Relaxed structures from a DFT study of these cases:
- isopropoxodimethylaluminium adsorbed on a full inhibitor layer of acetic acid (bound by AcOH → C2H3O2* + ½ H2; 7.6 per nm²) on bare Ru(0001)
- the reaction [C2H3O2]* + AlMe2(OiPr) → Me* + [C2H3O2]AlMe(OiPr)* (AlMe2(OiPr) = isopropoxodimethylaluminium) at a full inhibitor layer of acetic acid (bound by AcOH → C2H3O2* + ½ H2; 7.6 per nm²) on bare Ru(0001)
- the reaction AlMe2(OiPr) → AlMe(OiPr)* + Me* (AlMe2(OiPr) = isopropoxodimethylaluminium) at a full inhibitor layer of acetic acid (bound by AcOH → C2H3O2* + ½ H2; 7.6 per nm²) on bare Ru(0001)
- isopropoxodimethylaluminium adsorbed on a full inhibitor layer of acetic acid (bound by AcOH → C2H3O2* + ½ H2; 7.6 per nm²), less one molecule per cell, on bare Ru(0001)
- the reaction [C2H3O2]* + AlMe2(OiPr) → Me* + [C2H3O2]AlMe(OiPr)* (AlMe2(OiPr) = isopropoxodimethylaluminium) at a full inhibitor layer of acetic acid (bound by AcOH → C2H3O2* + ½ H2; 7.6 per nm²), less one molecule per cell, on bare Ru(0001)
- the reaction AlMe2(OiPr) → AlMe(OiPr)* + Me* (AlMe2(OiPr) = isopropoxodimethylaluminium) at a full inhibitor layer of acetic acid (bound by AcOH → C2H3O2* + ½ H2; 7.6 per nm²), less one molecule per cell, on bare Ru(0001)

They can include metastable forms and reference structures, such as a clean host or a free molecule. Learned potentials proposed many of the starting structures, and made any amorphous part.

A slab (AlC29H49O25Ru100), relaxed in r2SCAN+rVV10 with the first 50 atoms held:
204
Lattice="13.485 0 0 -6.7425 11.6784 0 0 0 30" pbc="T T F"
Ru 0 1.557 6
Ru 2.697 1.557 6
Ru 5.394 1.557 6
Ru 8.091 1.557 6
Ru 10.788 1.557 6
Ru -1.349 3.893 6
Ru 1.348 3.893 6
Ru 4.045 3.893 6
Ru 6.742 3.893 6
Ru 9.439 3.893 6
Ru -2.697 6.229 6
Ru 0 6.229 6
Ru 2.697 6.229 6
Ru 5.394 6.229 6
Ru 8.091 6.229 6
Ru -4.046 8.564 6
Ru -1.349 8.564 6
Ru 1.348 8.564 6
Ru 4.045 8.564 6
Ru 6.742 8.564 6
Ru -5.394 10.9 6
Ru -2.697 10.9 6
Ru 0 10.9 6
Ru 2.697 10.9 6
Ru 5.394 10.9 6
Ru 1.348 0.779 8.126
Ru 4.045 0.779 8.126
Ru 6.742 0.779 8.126
Ru 9.439 0.779 8.126
Ru 12.136 0.779 8.126
Ru 0 3.114 8.126
Ru 2.697 3.114 8.126
Ru 5.394 3.114 8.126
Ru 8.091 3.114 8.126
Ru 10.788 3.114 8.126
Ru -1.349 5.45 8.126
Ru 1.348 5.45 8.126
Ru 4.045 5.45 8.126
Ru 6.742 5.45 8.126
Ru 9.439 5.45 8.126
Ru -2.697 7.786 8.126
Ru 0 7.786 8.126
Ru 2.697 7.786 8.126
Ru 5.394 7.786 8.126
Ru 8.091 7.786 8.126
Ru -4.046 10.121 8.126
Ru -1.349 10.121 8.126
Ru 1.348 10.121 8.126
Ru 4.045 10.121 8.126
Ru 6.742 10.121 8.126
Ru 1.349 3.899 10.25
Ru 4.049 3.886 10.237
Ru 6.745 3.892 10.242
Ru 9.445 3.89 10.249
Ru -2.695 6.23 10.247
Ru 2.694 6.227 10.245
Ru 8.091 6.235 10.247
Ru 8.101 1.547 10.26
Ru 0 1.564 10.253
Ru 2.699 1.551 10.256
Ru 5.398 1.556 10.254
Ru 10.789 1.557 10.26
Ru -1.35 3.895 10.254
Ru -0.002 6.233 10.253
Ru 5.395 6.225 10.252
Ru -4.046 8.564 10.256
Ru -1.351 8.569 10.255
Ru 1.348 8.568 10.252
Ru 4.055 8.562 10.26
Ru 6.736 8.562 10.264
Ru -5.404 10.895 10.258
Ru -2.699 10.904 10.262
Ru -0.006 10.903 10.258
Ru 2.697 10.903 10.258
Ru 5.397 10.902 10.254
Ru 1.347 0.758 12.28
Ru 4.079 0.813 12.314
Ru 6.768 0.762 12.295
Ru 9.491 0.793 12.329
Ru 12.15 0.785 12.291
Ru 0.038 3.127 12.287
Ru 2.675 3.126 12.285
Ru 5.404 3.103 12.276
Ru 8.096 3.094 12.259
Ru 10.795 3.145 12.292
Ru -1.367 5.441 12.293
Ru 4.046 5.437 12.263
Ru 6.773 5.418 12.283
Ru 1.339 5.491 12.294
Ru 9.412 5.461 12.28
Ru 5.386 7.721 12.318
Ru -2.696 7.799 12.292
Ru 0.008 7.777 12.288
Ru 2.705 7.815 12.291
Ru 8.082 7.804 12.293
Ru -1.376 10.1 12.304
Ru 1.324 10.145 12.294
Ru 4.042 10.1 12.279
Ru 6.725 10.082 12.308
Ru -4.066 10.161 12.307
H 12.206 1.5 14.133
O 1.379 0.631 14.324
O 6.879 0.591 14.35
O 5.402 2.955 14.31
O 0.255 3.152 14.338
O 2.493 3.187 14.34
O 10.88 3.353 14.344
O 7.005 5.205 14.343
O 4.113 5.46 14.284
O 9.224 5.46 14.342
O 0.087 7.622 14.335
O 7.981 7.934 14.349
O -2.665 7.965 14.335
O 3.952 9.948 14.308
O 9.61 0.898 14.41
O 4.223 1.048 14.396
O -1.5 5.3 14.352
O 1.278 5.727 14.359
O 5.312 7.345 14.431
O 2.763 8.06 14.374
O 6.711 9.779 14.384
O -1.514 9.892 14.358
O 1.196 10.302 14.354
O -4.142 10.44 14.401
H 5.464 11.441 14.781
C 4.841 2.01 14.932
C 1.376 3.178 14.925
C -2.07 4.339 14.935
C 8.12 5.299 14.93
C 4.72 6.348 14.935
C 0.705 6.695 14.927
C 7.321 8.824 14.948
C -2.112 8.932 14.925
C 3.346 9.032 14.928
C 0.627 11.265 14.939
C -4.725 11.415 14.948
C 11.952 0.806 14.969
C 10.503 0.92 15.295
H 12.575 1.176 15.783
C 4.949 2.091 16.426
C 1.346 3.233 16.416
C -2.103 4.32 16.426
C 8.143 5.14 16.419
C 4.681 6.136 16.42
C 0.727 6.754 16.424
C 7.295 8.736 16.443
C -2.151 8.925 16.422
C 3.399 9.141 16.415
C 0.521 11.226 16.43
C -4.72 11.566 16.437
O 10.158 0.996 16.518
H 8.301 4.082 16.649
H 5.158 5.178 16.625
H 2.517 0.827 16.674
H 5.998 2.227 16.691
H 0.958 4.209 16.704
H 3.639 6.045 16.725
H 0.747 7.792 16.749
H 6.933 7.751 16.726
H 4.443 9.082 16.72
H 3.047 10.126 16.715
H -0.508 11.429 16.714
H 0.661 2.487 16.823
H 4.407 2.975 16.765
H 2.341 3.115 16.838
H -1.232 3.78 16.803
H 10.512 3.773 16.774
H -2.108 5.334 16.824
H 8.964 5.708 16.85
H 1.588 6.223 16.822
H -0.18 6.287 16.81
H -2.94 8.264 16.773
H -1.195 8.559 16.795
H 8.313 8.821 16.821
H -2.289 9.936 16.8
H 0.825 10.256 16.814
H -5.745 11.65 16.801
H 7.904 0.324 16.852
H 4.554 1.206 16.917
H 7.197 5.441 16.858
H 2.83 8.366 16.916
H 6.674 9.512 16.884
H -4.21 10.75 16.937
H 5.157 6.928 16.988
O 12.391 1.653 18.211
Al 10.698 1.135 18.27
H 8.418 2.278 18.722
H 9.664 3.517 18.8
H 4.522 10.306 18.803
H 1.525 1.543 18.876
C 9.451 2.471 19.042
H 0.329 3.82 18.982
H 2.798 10.585 19.042
C 3.788 11.044 19.143
H 0.665 0.091 19.418
C -0.517 1.894 19.482
C 0.809 1.157 19.606
H -1.322 3.892 19.627
C -0.356 3.392 19.72
H 9.439 2.407 20.136
H 3.952 11.165 20.22
H 12.308 1.507 20.281
H 1.238 1.28 20.603
H 0.044 3.594 20.716

A slab (AlC29H49O25Ru100), relaxed in r2SCAN+rVV10 with the first 50 atoms held:
204
Lattice="13.485 0 0 -6.7425 11.6784 0 0 0 30" pbc="T T F"
Ru 0 1.557 6
Ru 2.697 1.557 6
Ru 5.394 1.557 6
Ru 8.091 1.557 6
Ru 10.788 1.557 6
Ru -1.349 3.893 6
Ru 1.348 3.893 6
Ru 4.045 3.893 6
Ru 6.742 3.893 6
Ru 9.439 3.893 6
Ru -2.697 6.229 6
Ru 0 6.229 6
Ru 2.697 6.229 6
Ru 5.394 6.229 6
Ru 8.091 6.229 6
Ru -4.046 8.564 6
Ru -1.349 8.564 6
Ru 1.348 8.564 6
Ru 4.045 8.564 6
Ru 6.742 8.564 6
Ru -5.394 10.9 6
Ru -2.697 10.9 6
Ru 0 10.9 6
Ru 2.697 10.9 6
Ru 5.394 10.9 6
Ru 1.348 0.779 8.126
Ru 4.045 0.779 8.126
Ru 6.742 0.779 8.126
Ru 9.439 0.779 8.126
Ru 12.136 0.779 8.126
Ru 0 3.114 8.126
Ru 2.697 3.114 8.126
Ru 5.394 3.114 8.126
Ru 8.091 3.114 8.126
Ru 10.788 3.114 8.126
Ru -1.349 5.45 8.126
Ru 1.348 5.45 8.126
Ru 4.045 5.45 8.126
Ru 6.742 5.45 8.126
Ru 9.439 5.45 8.126
Ru -2.697 7.786 8.126
Ru 0 7.786 8.126
Ru 2.697 7.786 8.126
Ru 5.394 7.786 8.126
Ru 8.091 7.786 8.126
Ru -4.046 10.121 8.126
Ru -1.349 10.121 8.126
Ru 1.348 10.121 8.126
Ru 4.045 10.121 8.126
Ru 6.742 10.121 8.126
Ru -1.348 3.896 10.25
Ru 4.047 3.887 10.24
Ru 6.745 3.889 10.249
Ru 9.442 3.883 10.241
Ru -2.692 6.235 10.241
Ru 2.695 6.228 10.245
Ru 8.085 6.231 10.241
Ru 8.102 1.55 10.257
Ru -0.002 1.566 10.253
Ru 2.697 1.553 10.254
Ru 5.398 1.559 10.254
Ru 10.788 1.557 10.262
Ru 1.348 3.898 10.251
Ru -0.003 6.234 10.252
Ru 5.399 6.226 10.255
Ru -4.046 8.567 10.251
Ru -1.353 8.571 10.253
Ru 1.349 8.569 10.251
Ru 4.057 8.563 10.261
Ru 6.737 8.562 10.261
Ru -5.405 10.894 10.26
Ru -2.7 10.902 10.261
Ru -0.006 10.901 10.256
Ru 2.699 10.901 10.26
Ru 5.398 10.901 10.256
Ru 9.44 5.468 12.235
Ru 1.343 0.758 12.277
Ru 4.072 0.81 12.303
Ru 6.765 0.76 12.291
Ru 9.494 0.788 12.329
Ru 12.153 0.784 12.292
Ru 0.028 3.133 12.286
Ru 2.667 3.126 12.288
Ru 5.385 3.104 12.284
Ru 8.098 3.116 12.282
Ru 10.795 3.153 12.287
Ru 4.045 5.441 12.265
Ru 6.785 5.417 12.297
Ru -1.375 5.452 12.29
Ru 1.338 5.494 12.293
Ru 5.389 7.72 12.318
Ru -2.705 7.801 12.286
Ru 0.009 7.78 12.285
Ru 2.706 7.818 12.29
Ru 8.093 7.788 12.284
Ru -1.377 10.103 12.307
Ru 1.323 10.148 12.296
Ru 4.046 10.099 12.282
Ru 6.73 10.071 12.316
Ru -4.066 10.161 12.309
H 12.193 1.547 14.135
O 1.362 0.627 14.318
O 6.857 0.589 14.337
O 5.308 2.957 14.331
O 0.221 3.182 14.338
O 2.461 3.186 14.345
O 8.089 3.247 14.334
O 10.815 3.406 14.345
O 4.116 5.469 14.293
O 0.083 7.63 14.332
O 8.03 7.88 14.323
O -2.669 7.951 14.327
O 3.964 9.943 14.31
O 9.625 0.853 14.406
O 4.19 1.016 14.378
O 7.055 5.234 14.365
O -1.592 5.364 14.366
O 1.262 5.729 14.359
O 5.321 7.352 14.417
O 2.758 8.063 14.373
O 6.745 9.72 14.398
O -1.513 9.875 14.369
O 1.196 10.312 14.358
O -4.147 10.441 14.407
H 5.476 11.465 14.718
C 11.962 0.821 14.95
C 4.775 1.986 14.935
C 1.343 3.2 14.927
C 7.599 4.241 14.933
C -2.152 4.392 14.946
C 4.733 6.36 14.934
C 0.689 6.698 14.927
C 7.364 8.756 14.939
C -2.073 8.889 14.927
C 3.333 9.041 14.928
C 0.631 11.283 14.936
C -4.738 11.415 14.947
C 10.516 0.912 15.289
H 12.599 1.162 15.766
C 4.873 2.02 16.43
C 1.306 3.27 16.416
C 7.71 4.271 16.427
C -2.229 4.383 16.437
C 4.686 6.192 16.423
C 0.69 6.744 16.425
C 7.364 8.634 16.432
C -2.06 8.819 16.423
C 3.349 9.165 16.413
C 0.551 11.282 16.429
C -4.758 11.575 16.435
O 10.176 1.002 16.515
H 2.304 0.906 16.674
H 5.925 2.092 16.705
H 0.917 4.249 16.689
H 4.765 5.132 16.654
H 8.309 5.135 16.724
H 7.246 7.585 16.695
H -2.22 7.794 16.749
H 3.178 10.202 16.69
H -0.491 11.398 16.721
H 7.864 0.45 16.814
H 0.614 2.532 16.829
H 4.372 2.914 16.801
H 2.297 3.159 16.845
H 8.171 3.358 16.797
H -1.385 3.818 16.843
H 10.362 3.856 16.76
H -2.219 5.396 16.836
H -0.167 6.177 16.795
H 1.596 6.294 16.824
H 3.712 6.531 16.775
H 0.589 7.77 16.767
H -5.148 8.947 16.809
H 4.346 8.906 16.77
H -1.126 9.208 16.818
H -2.87 9.436 16.81
H 0.952 10.361 16.842
H -5.783 11.477 16.798
H 4.436 1.136 16.885
H 6.724 4.395 16.87
H 5.457 6.757 16.936
H 2.622 8.519 16.893
H 6.589 9.246 16.89
H -4.117 10.864 16.945
O 12.394 1.779 18.191
Al 10.753 1.116 18.259
H 4.8 10.326 18.656
H 9.518 3.379 18.833
H 1.522 1.681 18.881
H 0.31 3.966 18.944
H 8.416 2.014 18.958
C 9.453 2.328 19.132
H 3.088 10.458 19.055
C 4.043 10.994 19.08
H 0.66 0.241 19.451
C -0.526 2.042 19.464
C 0.801 1.312 19.615
H -1.345 4.035 19.575
C -0.377 3.542 19.681
H 4.294 11.106 20.142
H 9.588 2.312 20.219
H 12.292 1.665 20.262
H 1.223 1.458 20.612
H 0.015 3.762 20.677

A slab (AlC29H49O25Ru100), relaxed in r2SCAN+rVV10 with the first 50 atoms held:
204
Lattice="13.485 0 0 -6.7425 11.6784 0 0 0 30" pbc="T T F"
Ru 0 1.557 6
Ru 2.697 1.557 6
Ru 5.394 1.557 6
Ru 8.091 1.557 6
Ru 10.788 1.557 6
Ru -1.349 3.893 6
Ru 1.348 3.893 6
Ru 4.045 3.893 6
Ru 6.742 3.893 6
Ru 9.439 3.893 6
Ru -2.697 6.229 6
Ru 0 6.229 6
Ru 2.697 6.229 6
Ru 5.394 6.229 6
Ru 8.091 6.229 6
Ru -4.046 8.564 6
Ru -1.349 8.564 6
Ru 1.348 8.564 6
Ru 4.045 8.564 6
Ru 6.742 8.564 6
Ru -5.394 10.9 6
Ru -2.697 10.9 6
Ru 0 10.9 6
Ru 2.697 10.9 6
Ru 5.394 10.9 6
Ru 1.348 0.779 8.126
Ru 4.045 0.779 8.126
Ru 6.742 0.779 8.126
Ru 9.439 0.779 8.126
Ru 12.136 0.779 8.126
Ru 0 3.114 8.126
Ru 2.697 3.114 8.126
Ru 5.394 3.114 8.126
Ru 8.091 3.114 8.126
Ru 10.788 3.114 8.126
Ru -1.349 5.45 8.126
Ru 1.348 5.45 8.126
Ru 4.045 5.45 8.126
Ru 6.742 5.45 8.126
Ru 9.439 5.45 8.126
Ru -2.697 7.786 8.126
Ru 0 7.786 8.126
Ru 2.697 7.786 8.126
Ru 5.394 7.786 8.126
Ru 8.091 7.786 8.126
Ru -4.046 10.121 8.126
Ru -1.349 10.121 8.126
Ru 1.348 10.121 8.126
Ru 4.045 10.121 8.126
Ru 6.742 10.121 8.126
Ru 5.396 1.559 10.25
Ru 8.086 1.551 10.223
Ru 10.809 1.553 10.249
Ru 4.042 3.89 10.234
Ru 6.735 3.901 10.213
Ru 9.446 3.901 10.233
Ru 5.392 6.231 10.248
Ru 8.097 6.23 10.246
Ru 0.001 10.901 10.248
Ru 2.703 10.884 10.236
Ru -0.002 1.564 10.274
Ru 2.694 1.552 10.263
Ru -1.342 3.9 10.264
Ru 1.343 3.897 10.258
Ru -2.686 6.229 10.271
Ru -0.012 6.228 10.277
Ru 2.69 6.232 10.253
Ru -4.036 8.56 10.258
Ru -1.348 8.564 10.263
Ru 1.346 8.56 10.262
Ru 4.057 8.565 10.265
Ru 6.739 8.565 10.267
Ru -5.404 10.898 10.266
Ru -2.697 10.907 10.254
Ru 5.403 10.91 10.266
Ru 9.443 0.812 12.239
Ru 8.128 3.067 12.233
Ru 1.354 0.754 12.309
Ru 4.084 0.821 12.31
Ru 6.764 0.769 12.284
Ru 12.136 0.787 12.336
Ru 0.022 3.12 12.32
Ru 2.673 3.125 12.286
Ru 5.409 3.115 12.262
Ru 10.74 3.099 12.269
Ru 4.047 5.442 12.265
Ru 6.776 5.42 12.269
Ru 1.34 5.49 12.298
Ru 9.422 5.451 12.292
Ru 5.395 7.725 12.319
Ru -2.68 7.809 12.325
Ru 0.013 7.779 12.312
Ru 2.718 7.834 12.309
Ru 8.097 7.795 12.282
Ru -1.355 10.115 12.282
Ru 4.049 10.124 12.281
Ru 6.734 10.077 12.323
Ru -4.049 10.155 12.288
Ru 1.336 10.154 12.293
Ru -1.377 5.412 12.358
C 9.328 2.32 13.929
H 9.425 1.276 14.307
H 10.21 2.85 14.344
O 5.42 3.007 14.295
O 2.493 3.206 14.331
O 6.989 5.246 14.32
O 4.104 5.483 14.295
O 8.043 7.889 14.33
O -1.417 9.979 14.319
O 3.992 10.061 14.322
O 1.495 0.609 14.388
O 6.929 0.657 14.364
O 11.984 0.816 14.433
O 4.263 1.09 14.409
H 8.433 2.727 14.439
O 0.251 3.127 14.379
O 9.222 5.374 14.36
O 1.316 5.732 14.353
O 5.322 7.357 14.437
O 0.163 7.65 14.391
O -2.584 8.062 14.408
O 2.824 8.152 14.415
O 6.771 9.733 14.409
O -4.061 10.395 14.352
O 1.27 10.382 14.37
O -1.521 5.36 14.491
C 4.844 2.081 14.929
C 1.381 3.215 14.933
C 8.096 5.256 14.918
C 4.722 6.366 14.941
C 0.808 6.723 14.946
C 7.381 8.768 14.944
C -2.011 9.05 14.938
C 3.4 9.14 14.947
C -4.561 11.392 14.944
C 0.72 11.355 14.952
C 11.812 0.728 15.646
C -1.987 4.975 15.572
O 11.178 3.755 15.819
H 6.742 11.178 15.986
O 10.755 1.195 16.254
C 4.9 2.25 16.421
C 1.436 3.363 16.422
C 8.061 5.062 16.402
C 4.73 6.142 16.428
H -3.142 6.499 16.412
C 1.015 6.771 16.433
C 7.342 8.589 16.437
C -1.966 9.169 16.436
C 3.476 9.275 16.44
C -4.306 11.467 16.42
C 0.767 11.393 16.45
C 12.82 0.125 16.555
H 2.015 4.259 16.646
H 2.076 6.639 16.629
H 6.732 7.712 16.638
H -3.232 11.516 16.55
H 8.401 0.274 16.75
H 5.932 2.452 16.708
H 4.307 3.129 16.678
H 7.281 4.348 16.657
H 5.578 5.499 16.657
H 3.831 5.6 16.712
C -2.218 5.977 16.663
H -1.435 6.719 16.66
H 4.516 9.116 16.73
H -1.827 10.208 16.714
H 3.223 10.298 16.713
H 6.638 0.233 16.844
H 9.012 4.699 16.766
H 0.688 7.722 16.846
H 8.349 8.384 16.803
H -1.103 8.618 16.804
H 1.97 0.656 16.868
H 1.978 2.523 16.854
H 0.447 3.421 16.87
H 0.488 5.951 16.919
H 7.841 6.007 16.897
H -2.862 8.763 16.9
H 0.831 10.387 16.856
H -4.658 10.568 16.92
H -0.13 0.951 17.029
H 4.528 1.391 16.969
H 4.812 7.06 17.002
H 2.836 8.572 16.963
H 6.914 9.439 16.957
Al 10.814 2.693 17.234
H 5.574 11.255 17.352
H -2.295 5.505 17.644
H 8.266 2.496 17.708
O -1.255 2.874 18.208
C 9.165 2.71 18.292
H 8.973 3.625 18.859
H 9.258 1.902 19.029
H 0.93 3.59 19.545
H 0.234 1.135 19.565
C -1.087 2.836 19.603
H -0.308 4.85 19.646
H 12.012 0.714 19.778
C -0.028 3.856 19.999
C -0.698 1.434 20.053
H 11.453 3.107 20.105
H -0.554 1.389 21.134
H 0.101 3.895 21.083

A slab (AlC29H49O25Ru100), relaxed in r2SCAN+rVV10 with the first 50 atoms held:
204
Lattice="13.485 0 0 -6.7425 11.6784 0 0 0 30" pbc="T T F"
Ru 0 1.557 6
Ru 2.697 1.557 6
Ru 5.394 1.557 6
Ru 8.091 1.557 6
Ru 10.788 1.557 6
Ru -1.349 3.893 6
Ru 1.348 3.893 6
Ru 4.045 3.893 6
Ru 6.742 3.893 6
Ru 9.439 3.893 6
Ru -2.697 6.229 6
Ru 0 6.229 6
Ru 2.697 6.229 6
Ru 5.394 6.229 6
Ru 8.091 6.229 6
Ru -4.046 8.564 6
Ru -1.349 8.564 6
Ru 1.348 8.564 6
Ru 4.045 8.564 6
Ru 6.742 8.564 6
Ru -5.394 10.9 6
Ru -2.697 10.9 6
Ru 0 10.9 6
Ru 2.697 10.9 6
Ru 5.394 10.9 6
Ru 1.348 0.779 8.126
Ru 4.045 0.779 8.126
Ru 6.742 0.779 8.126
Ru 9.439 0.779 8.126
Ru 12.136 0.779 8.126
Ru 0 3.114 8.126
Ru 2.697 3.114 8.126
Ru 5.394 3.114 8.126
Ru 8.091 3.114 8.126
Ru 10.788 3.114 8.126
Ru -1.349 5.45 8.126
Ru 1.348 5.45 8.126
Ru 4.045 5.45 8.126
Ru 6.742 5.45 8.126
Ru 9.439 5.45 8.126
Ru -2.697 7.786 8.126
Ru 0 7.786 8.126
Ru 2.697 7.786 8.126
Ru 5.394 7.786 8.126
Ru 8.091 7.786 8.126
Ru -4.046 10.121 8.126
Ru -1.349 10.121 8.126
Ru 1.348 10.121 8.126
Ru 4.045 10.121 8.126
Ru 6.742 10.121 8.126
Ru 8.088 1.55 10.235
Ru -1.348 3.898 10.237
Ru 4.043 3.886 10.243
Ru 6.737 3.902 10.234
Ru 9.444 3.895 10.236
Ru -2.689 6.231 10.24
Ru 8.094 6.226 10.249
Ru -4.043 8.564 10.248
Ru 2.705 10.887 10.244
Ru -0.009 1.564 10.266
Ru 2.693 1.554 10.265
Ru 5.397 1.56 10.256
Ru 10.805 1.553 10.251
Ru 1.349 3.896 10.254
Ru 0.002 6.231 10.253
Ru 2.696 6.228 10.251
Ru 5.4 6.225 10.26
Ru -1.349 8.574 10.252
Ru 1.348 8.564 10.252
Ru 4.059 8.566 10.268
Ru 6.735 8.565 10.267
Ru -5.409 10.897 10.266
Ru -2.698 10.907 10.261
Ru -0.004 10.901 10.254
Ru 5.397 10.909 10.274
Ru 1.34 0.757 12.302
Ru 4.079 0.822 12.312
Ru 6.763 0.765 12.29
Ru 9.454 0.818 12.257
Ru 12.133 0.796 12.341
Ru 0.004 3.137 12.291
Ru 2.659 3.124 12.304
Ru 5.404 3.113 12.28
Ru 8.131 3.071 12.25
Ru 10.746 3.111 12.279
Ru -1.361 5.441 12.263
Ru 4.051 5.438 12.27
Ru 6.804 5.416 12.312
Ru 9.457 5.448 12.277
Ru 1.333 5.489 12.297
Ru 5.395 7.718 12.327
Ru -2.688 7.798 12.285
Ru 0.003 7.771 12.285
Ru 2.708 7.824 12.296
Ru 8.097 7.798 12.279
Ru -1.37 10.105 12.306
Ru 4.04 10.116 12.305
Ru 6.729 10.074 12.328
Ru -4.061 10.162 12.296
Ru 1.33 10.151 12.293
C 9.386 2.344 13.989
O 5.397 2.986 14.318
O 0.172 3.202 14.321
O 9.394 5.403 14.324
O 4.127 5.46 14.297
O 0.047 7.595 14.34
O 8.053 7.896 14.317
O -2.627 7.956 14.322
O 1.418 0.615 14.368
O 6.912 0.627 14.364
O 12.005 0.946 14.413
O 4.23 1.072 14.394
H 9.455 1.306 14.383
H 8.451 2.762 14.419
H 10.236 2.891 14.444
O 2.416 3.203 14.365
O 7.157 5.24 14.398
O 1.232 5.706 14.37
O 5.336 7.339 14.437
O 2.769 8.073 14.371
O 6.762 9.724 14.406
O -1.482 9.887 14.359
O 3.937 9.988 14.361
O 1.226 10.338 14.367
O -4.1 10.424 14.362
C 4.819 2.049 14.937
C 1.283 3.251 14.926
C 8.296 5.304 14.944
C 4.752 6.34 14.945
C 0.649 6.666 14.948
C 7.387 8.765 14.942
C -2.058 8.91 14.926
C 3.333 9.047 14.946
C -4.622 11.418 14.944
C 0.665 11.303 14.952
C 11.956 1.094 15.644
H 5.736 10.752 15.943
O 11.606 2.206 16.191
C 4.858 2.16 16.431
C 1.212 3.37 16.412
C 8.409 5.19 16.435
C 4.757 6.112 16.428
C 0.603 6.689 16.442
C 7.39 8.599 16.433
C -2.09 8.856 16.415
C 3.335 9.082 16.444
C 0.626 11.305 16.448
C -4.417 11.543 16.422
C 5.545 11.629 16.544
H 5.244 5.152 16.606
H 2.257 0.905 16.722
H 5.856 2.472 16.74
H 4.154 2.939 16.729
H 0.394 4.033 16.683
H 8.839 4.212 16.671
H 7.12 7.571 16.658
H -3.105 9.066 16.748
H -3.446 11.139 16.69
H 6.408 0.004 16.788
H 8.139 0.304 16.828
H 2.152 3.734 16.819
H 9.111 5.939 16.801
H 3.726 6.023 16.771
H -0.302 6.18 16.79
H 0.546 7.715 16.796
H -1.861 7.854 16.771
H 8.405 8.737 16.804
H 4.357 8.94 16.794
H 3.012 10.062 16.785
H 0.799 10.308 16.842
H 4.582 1.231 16.92
H 0.966 2.405 16.857
H 7.443 5.282 16.923
H 1.466 6.178 16.863
H 2.697 8.309 16.862
H 6.719 9.286 16.938
H -1.417 9.585 16.858
H 5.26 6.897 16.981
H -5.184 10.985 16.956
H 13.137 0.231 17.168
H 4.719 11.463 17.239
O -1.984 4.359 17.929
H 8.816 2.273 18.036
Al 11.409 2.584 17.956
H 9.643 0.776 18.446
O -2.088 6.507 18.467
C 9.683 1.864 18.568
C -2.33 5.34 18.726
O -0.666 1.966 18.751
H 1.936 2.409 19.044
H 9.508 2.044 19.633
H 9.471 4.48 19.737
H 1.492 0.87 19.799
C 1.427 1.957 19.897
C -0.035 2.379 19.937
H -0.07 3.481 20.017
C 10.42 4.957 19.991
H 10.998 4.226 20.561
H -3.247 5.837 20.601
H 1.953 2.254 20.808
H 12.794 0.693 21.103
C -0.737 1.784 21.151
H 11.695 2.071 21.174
H -0.27 2.111 22.083
